Relaxed structures: Fm-3m LiI(100) on F-43m LuNiSb(110)

3 cells of LiI(100) on 2 of LuNiSb(110), with [011] along [1-10]; the film is strained by +3.8% and −2.1% in the plane and −0.4% along its normal. The learned potential PET-MAD placed the film on the substrate, for up to three pairs of terminations. DFT then relaxed up to 6 Å on each side of the interface, with the rest of the substrate held and the rest of the film rigid, and the same atoms of each slab alone.

The interface (21 I, 21 Li, 22 Lu, 22 Ni and 22 Sb atoms), relaxed in r2SCAN+rVV10:
108
Lattice="4.3831 0 0 0 12.3972 0 0 0 57.6" pbc="T T F"
Sb 4.383 3.116 7.166
Sb 4.383 9.315 7.166
Lu 0 0.015 7.253
Lu 0 6.213 7.253
Ni 2.192 4.602 7.402
Ni 2.192 10.8 7.402
Sb 2.191 0.011 9.442
Lu 2.191 3.095 9.432
Sb 2.191 6.21 9.442
Lu 2.191 9.293 9.432
Ni 0 1.529 9.456
Ni 0 7.728 9.456
Sb 0 3.094 11.64
Ni 2.191 4.648 11.636
Lu 0 6.194 11.642
Sb 0 9.293 11.64
Ni 2.191 10.847 11.636
Lu 0 12.393 11.642
Sb 2.192 0 13.826
Ni 0 1.55 13.826
Lu 2.192 3.099 13.826
Sb 2.192 6.199 13.826
Ni 0 7.748 13.826
Lu 2.192 9.298 13.826
Lu 0 0 16.017
Sb 0 3.099 16.017
Ni 2.192 4.649 16.017
Lu 0 6.199 16.017
Sb 0 9.298 16.017
Ni 2.192 10.848 16.017
Sb 2.192 0 18.209
Ni 0 1.55 18.209
Lu 2.192 3.099 18.209
Sb 2.192 6.199 18.209
Ni 0 7.748 18.209
Lu 2.192 9.298 18.209
Lu 0 0 20.401
Sb 0 3.099 20.401
Ni 2.192 4.649 20.401
Lu 0 6.199 20.401
Sb 0 9.298 20.401
Ni 2.192 10.848 20.401
Sb 2.192 0 22.592
Ni 0 1.55 22.592
Lu 2.192 3.099 22.592
Sb 2.192 6.199 22.592
Ni 0 7.748 22.592
Lu 2.192 9.298 22.592
Sb 4.382 3.096 24.769
Ni 2.191 4.658 24.777
Lu 0 6.193 24.772
Sb 0 9.295 24.773
Ni 2.191 10.854 24.777
Lu 0 12.391 24.774
Sb 2.192 0.02 26.963
Ni 4.381 1.523 26.952
Lu 2.188 3.113 26.958
Sb 2.191 6.216 26.96
Ni 0 7.719 26.955
Lu 2.192 9.312 26.965
Ni 2.188 4.654 29.039
Ni 2.193 10.855 29.025
Sb 4.375 3.116 29.142
Lu 0 6.246 29.132
Lu 0.004 0.029 29.153
Sb 0.001 9.312 29.168
Li 2.163 2.506 30.765
Li 2.184 9.102 30.993
I 2.202 6.216 31.345
I 2.211 12.152 31.39
I 0.24 2.926 33.129
Li 2.437 4.443 33.312
I 0.166 9.182 34.291
Li 0.288 11.453 35.607
Li 0.299 2.703 35.824
Li 0.284 7.025 35.77
I 2.474 0.791 35.868
I 2.471 5.296 35.878
Li 2.472 0.95 38.752
I 0.28 3.016 38.752
Li 2.472 5.082 38.752
I 0.28 7.149 38.752
Li 2.472 9.215 38.752
I 0.28 11.281 38.752
I 2.472 0.95 41.726
Li 0.28 3.016 41.726
I 2.472 5.082 41.726
Li 0.28 7.149 41.726
I 2.472 9.215 41.726
Li 0.28 11.281 41.726
Li 2.472 0.95 44.699
I 0.28 3.016 44.699
Li 2.472 5.082 44.699
I 0.28 7.149 44.699
Li 2.472 9.215 44.699
I 0.28 11.281 44.699
I 2.473 0.947 47.601
I 2.473 5.08 47.601
I 2.473 9.212 47.601
Li 0.295 3.023 47.728
Li 0.295 7.156 47.728
Li 0.295 11.288 47.728
Li 2.475 0.952 50.39
Li 2.475 5.084 50.39
Li 2.475 9.217 50.39
I 0.284 3.013 50.645
I 0.284 7.145 50.645
I 0.284 11.277 50.645

The strained slab of Fm-3m LiI(100) alone (21 I and 21 Li atoms), relaxed in r2SCAN+rVV10:
42
Lattice="4.3831 0 0 0 12.3972 0 0 0 32" pbc="T T F"
I 0.289 3.062 7.081
I 0.289 7.194 7.081
I 0.289 11.326 7.081
Li 2.478 0.998 7.336
Li 2.478 5.13 7.336
Li 2.478 9.263 7.336
Li 0.285 3.066 9.999
Li 0.285 7.198 9.999
Li 0.285 11.331 9.999
I 2.477 0.998 10.125
I 2.477 5.13 10.125
I 2.477 9.262 10.125
Li 2.476 0.999 13.025
I 0.284 3.066 13.025
Li 2.476 5.132 13.025
I 0.284 7.198 13.025
Li 2.476 9.264 13.025
I 0.284 11.33 13.025
I 2.476 0.999 15.999
Li 0.284 3.066 15.999
I 2.476 5.132 15.999
Li 0.284 7.198 15.999
I 2.476 9.264 15.999
Li 0.284 11.33 15.999
Li 2.476 0.999 18.973
I 0.284 3.066 18.973
Li 2.476 5.132 18.973
I 0.284 7.198 18.973
Li 2.476 9.264 18.973
I 0.284 11.33 18.973
I 2.478 0.997 21.874
I 2.478 5.129 21.874
I 2.478 9.261 21.874
Li 0.299 3.073 22.002
Li 0.299 7.205 22.002
Li 0.299 11.338 22.002
Li 2.48 1.001 24.663
Li 2.48 5.134 24.663
Li 2.48 9.266 24.663
I 0.289 3.062 24.919
I 0.289 7.194 24.919
I 0.289 11.327 24.919
